Crystal record: YRuSn3 (I4mm)

The starting structure is a guess, made by putting other elements into a known structure and scaling its cell.

We optimised the atoms and lattice with plane-wave r2SCAN in VASP, keeping the symmetry. For comparison we relaxed it with PBEsol (VASP), the machine-learned potential SevenNet-l3i5 and mBEEF (VASP).

Computing times, on virtual CPUs of a shared AMD EPYC server
Method | k-points | One run
r2SCAN (VASP) | 9×9×9 | not given
r2SCAN (GPAW) | 9×9×9 | 3.3 min on 8 CPUs
PBEsol (VASP) | 9×9×9 | not given
r2SCAN+SOC (VASP) | 9×9×9 | not given
mBEEF (VASP) | 9×9×9 | not given
HSE06 (VASP) | 8×8×8 | not given
SevenNet-l3i5 | n/a | under 1 s on 1 CPU
One run is the wall time to compute the 5-atom cell from scratch, at fixed geometry with those k-points, plus any analysis of its bands, orbitals and charges, which differs between methods. HSE06 (VASP) takes its exact exchange from every second k-point along each axis.

mBEEF is a meta-GGA that was fitted to molecules, solids and adsorption together. The density of states is a broadened average over interpolated bands, and can be 20% or more from the value at the Fermi level itself.

Property | Method and value
Formation energy (eV/atom) | r2SCAN gives −0.324, PBEsol gives −0.339, SevenNet-l3i5 gives −0.297, mBEEF gives −0.404
Volume per atom (Å³) | r2SCAN gives 24.34, PBEsol gives 23.79, SevenNet-l3i5 gives 25.96, mBEEF gives 23.88
Bulk modulus (GPa) | PBEsol gives 88
Density of states at E_F (states/eV per atom) | r2SCAN gives 0.38, PBEsol gives 0.38, mBEEF gives 0.36
Shear modulus (GPa) | PBEsol gives 15
Debye temperature from elasticity (K) | PBEsol gives 164
Highest phonon at Γ (cm⁻¹) | PBEsol gives 268, SevenNet-l3i5 gives 246

It has no band gap in r2SCAN, and the states at the Fermi level are mainly Ru d and Sn p. It has none in HSE06 either.

At 0 K, PBEsol finds no imaginary vibration at the zone centre, though SevenNet-l3i5 finds a vibration that is very soft or unstable.

The crystal is tetragonal (I4mm). Its primitive cell in fractional coordinates:
a, b, c = 4.695, 4.695, 6.442 Å; α, β, γ = 111.37°, 68.63°, 90°
Y 0.006 0.994 0.9881
Ru 0.337 0.663 0.3261
Sn 0.5623 0.4377 0.8753
Sn 0.7429 0.7571 0.5142
Sn 0.2429 0.2571 0.5142